Relaxed surfaces of Ni3Rh2Ga4AgBi (P4/nmm)

Miller indices refer to the conventional cell with roughly a = 4.2 Å, c = 17.6 Å. A slab's termination, or an adsorbate's site, needn't be the most stable one. Unless it was free, the lattice is the bulk crystal's, which may come from another functional.

A (100) slab (4 Ag, 4 Bi, 16 Ga, 12 Ni and 8 Rh atoms), relaxed in RPBE:
44
Lattice="4.3262 0 0 0 18.2163 0 0 0 20.9493" pbc="T T F"
Ga 1.082 1.338 7.013
Ga 1.082 4.294 7.036
Bi 1.082 7.329 7.046
Ga 1.082 16.754 7.036
Ag 1.082 10.934 7.147
Ga 1.082 13.826 7.165
Rh 3.245 2.796 7.299
Ni 3.245 5.568 7.31
Ni 3.245 18.167 7.322
Rh 3.245 15.35 7.383
Ni 3.245 12.601 7.561
Ga 3.245 1.367 9.338
Ag 3.245 7.48 9.258
Rh 1.082 2.815 9.372
Ga 3.245 4.407 9.372
Ni 1.082 5.726 9.395
Bi 3.245 10.552 9.378
Ga 3.245 16.819 9.394
Ni 1.082 12.483 9.456
Ga 3.245 13.873 9.518
Rh 1.082 15.373 9.503
Ni 1.082 18.198 9.477
Rh 3.245 2.844 11.446
Ga 1.082 4.343 11.432
Ni 3.245 0.019 11.472
Ni 3.245 5.733 11.494
Ga 1.082 1.397 11.555
Bi 1.082 7.665 11.571
Ni 3.245 12.49 11.554
Ga 1.082 13.809 11.577
Rh 3.245 15.401 11.577
Ga 1.082 16.85 11.611
Ag 1.082 10.736 11.691
Ni 1.082 5.615 13.389
Ni 1.082 0.05 13.627
Rh 1.082 2.866 13.566
Ni 1.082 12.648 13.639
Rh 1.082 15.42 13.651
Ga 3.245 4.391 13.784
Ag 3.245 7.282 13.802
Ga 3.245 1.463 13.913
Bi 3.245 10.887 13.904
Ga 3.245 13.923 13.913
Ga 3.245 16.878 13.936

A (100) slab with H added as an adsorbate (8 Ag, 8 Bi, 32 Ga, 1 H, 24 Ni and 16 Rh atoms), relaxed in RPBE with the first 44 atoms held:
89
Lattice="8.6524 0 0 0 18.2163 0 0 0 20.9493" pbc="T T F"
Ga 1.082 1.338 5.763
Ga 5.408 1.338 5.763
Ga 1.082 4.294 5.786
Ga 5.408 4.294 5.786
Bi 1.082 7.329 5.796
Bi 5.408 7.329 5.796
Ga 1.082 16.754 5.786
Ga 5.408 16.754 5.786
Ag 1.082 10.934 5.897
Ag 5.408 10.934 5.897
Ga 1.082 13.826 5.915
Ga 5.408 13.826 5.915
Rh 3.245 2.796 6.049
Rh 7.571 2.796 6.049
Ni 3.245 5.568 6.06
Ni 7.571 5.568 6.06
Rh 3.245 15.35 6.133
Rh 7.571 15.35 6.133
Ni 3.245 18.167 6.072
Ni 7.571 18.167 6.072
Ni 3.245 12.601 6.311
Ni 7.571 12.601 6.311
Ag 3.245 7.48 8.008
Ag 7.571 7.48 8.008
Ga 3.245 1.367 8.088
Ga 7.571 1.367 8.088
Rh 1.082 2.815 8.122
Rh 5.408 2.815 8.122
Ga 3.245 4.407 8.122
Ga 7.571 4.407 8.122
Ni 1.082 5.726 8.145
Ni 5.408 5.726 8.145
Bi 3.245 10.552 8.128
Bi 7.571 10.552 8.128
Ga 3.245 16.819 8.144
Ga 7.571 16.819 8.144
Ni 1.082 12.483 8.206
Ni 5.408 12.483 8.206
Ni 1.082 18.198 8.227
Ni 5.408 18.198 8.227
Ga 3.245 13.873 8.268
Ga 7.571 13.873 8.268
Rh 1.082 15.373 8.253
Rh 5.408 15.373 8.253
Ni 3.244 0.021 10.211
Ni 7.573 0.021 10.211
Rh 3.235 2.846 10.2
Rh 7.582 2.846 10.2
Ga 5.409 4.343 10.172
Ga 1.082 4.354 10.188
Ga 1.082 1.402 10.316
Ga 5.408 1.392 10.3
Ni 3.242 5.738 10.253
Ni 7.576 5.738 10.256
Bi 1.084 7.656 10.349
Bi 5.411 7.689 10.304
Ni 3.241 12.49 10.309
Ni 7.573 12.49 10.309
Ga 1.081 13.814 10.327
Ga 5.407 13.812 10.328
Rh 3.243 15.402 10.329
Rh 7.571 15.401 10.329
Ag 1.081 10.734 10.447
Ag 5.407 10.746 10.449
Ga 1.082 16.861 10.363
Ga 5.408 16.855 10.359
Ni 5.414 5.655 12.112
Ni 1.086 5.581 12.213
Rh 5.409 2.858 12.307
Ni 1.081 0.075 12.388
Ni 5.407 0.055 12.381
Rh 1.08 2.914 12.366
Ni 1.079 12.649 12.384
Ni 5.407 12.652 12.389
Rh 1.081 15.43 12.398
Rh 5.407 15.429 12.399
Ga 3.322 4.398 12.474
Ga 7.502 4.394 12.477
Ag 3.248 7.306 12.552
Ag 7.578 7.31 12.554
Ga 3.242 1.463 12.688
Ga 7.573 1.461 12.689
Bi 3.244 10.893 12.667
Bi 7.569 10.89 12.667
Ga 3.243 13.924 12.659
Ga 7.57 13.924 12.66
Ga 3.243 16.888 12.679
Ga 7.57 16.888 12.679
H 1.071 4.398 13.383

A (100) slab with H added as an adsorbate (8 Ag, 8 Bi, 32 Ga, 1 H, 24 Ni and 16 Rh atoms), relaxed in RPBE with the first 44 atoms held:
89
Lattice="8.6524 0 0 0 18.2163 0 0 0 20.9493" pbc="T T F"
Ga 1.082 1.338 5.763
Ga 5.408 1.338 5.763
Ga 1.082 4.294 5.786
Ga 5.408 4.294 5.786
Bi 1.082 7.329 5.796
Bi 5.408 7.329 5.796
Ga 1.082 16.754 5.786
Ga 5.408 16.754 5.786
Ag 1.082 10.934 5.897
Ag 5.408 10.934 5.897
Ga 1.082 13.826 5.915
Ga 5.408 13.826 5.915
Rh 3.245 2.796 6.049
Rh 7.571 2.796 6.049
Ni 3.245 5.568 6.06
Ni 7.571 5.568 6.06
Rh 3.245 15.35 6.133
Rh 7.571 15.35 6.133
Ni 3.245 18.167 6.072
Ni 7.571 18.167 6.072
Ni 3.245 12.601 6.311
Ni 7.571 12.601 6.311
Ag 3.245 7.48 8.008
Ag 7.571 7.48 8.008
Ga 3.245 1.367 8.088
Ga 7.571 1.367 8.088
Rh 1.082 2.815 8.122
Rh 5.408 2.815 8.122
Ga 3.245 4.407 8.122
Ga 7.571 4.407 8.122
Ni 1.082 5.726 8.145
Ni 5.408 5.726 8.145
Bi 3.245 10.552 8.128
Bi 7.571 10.552 8.128
Ga 3.245 16.819 8.144
Ga 7.571 16.819 8.144
Ni 1.082 12.483 8.206
Ni 5.408 12.483 8.206
Ni 1.082 18.198 8.227
Ni 5.408 18.198 8.227
Ga 3.245 13.873 8.268
Ga 7.571 13.873 8.268
Rh 1.082 15.373 8.253
Rh 5.408 15.373 8.253
Ni 3.239 0.02 10.216
Ni 7.577 0.02 10.216
Rh 3.211 2.846 10.202
Rh 7.604 2.846 10.202
Ga 5.408 4.339 10.178
Ga 1.082 4.361 10.173
Ga 1.082 1.385 10.319
Ga 5.408 1.397 10.298
Ni 3.246 5.737 10.26
Ni 7.569 5.737 10.26
Bi 1.082 7.666 10.32
Bi 5.408 7.674 10.302
Ni 3.243 12.491 10.309
Ni 7.572 12.491 10.309
Ga 1.082 13.813 10.327
Ga 5.408 13.811 10.327
Rh 3.244 15.401 10.329
Rh 7.571 15.401 10.329
Ag 5.408 10.739 10.45
Ga 1.082 16.85 10.363
Ga 5.408 16.855 10.363
Ag 1.082 10.736 10.45
Ni 1.082 5.622 12.136
Ni 5.408 5.623 12.131
Rh 5.408 2.872 12.294
Ni 1.082 0.039 12.386
Ni 5.408 0.048 12.385
Rh 1.082 2.886 12.417
Ni 1.082 12.65 12.386
Ni 5.408 12.651 12.388
Rh 1.082 15.425 12.405
Rh 5.408 15.422 12.4
Ga 3.254 4.385 12.535
Ga 7.561 4.385 12.535
Ag 3.256 7.311 12.545
Ag 7.56 7.311 12.545
Ga 3.255 1.466 12.646
Ga 7.561 1.466 12.646
Bi 3.246 10.895 12.666
Bi 7.57 10.895 12.666
Ga 3.243 13.918 12.66
Ga 7.572 13.918 12.66
Ga 3.247 16.876 12.694
Ga 7.568 16.876 12.694
H 1.082 2.853 14.011
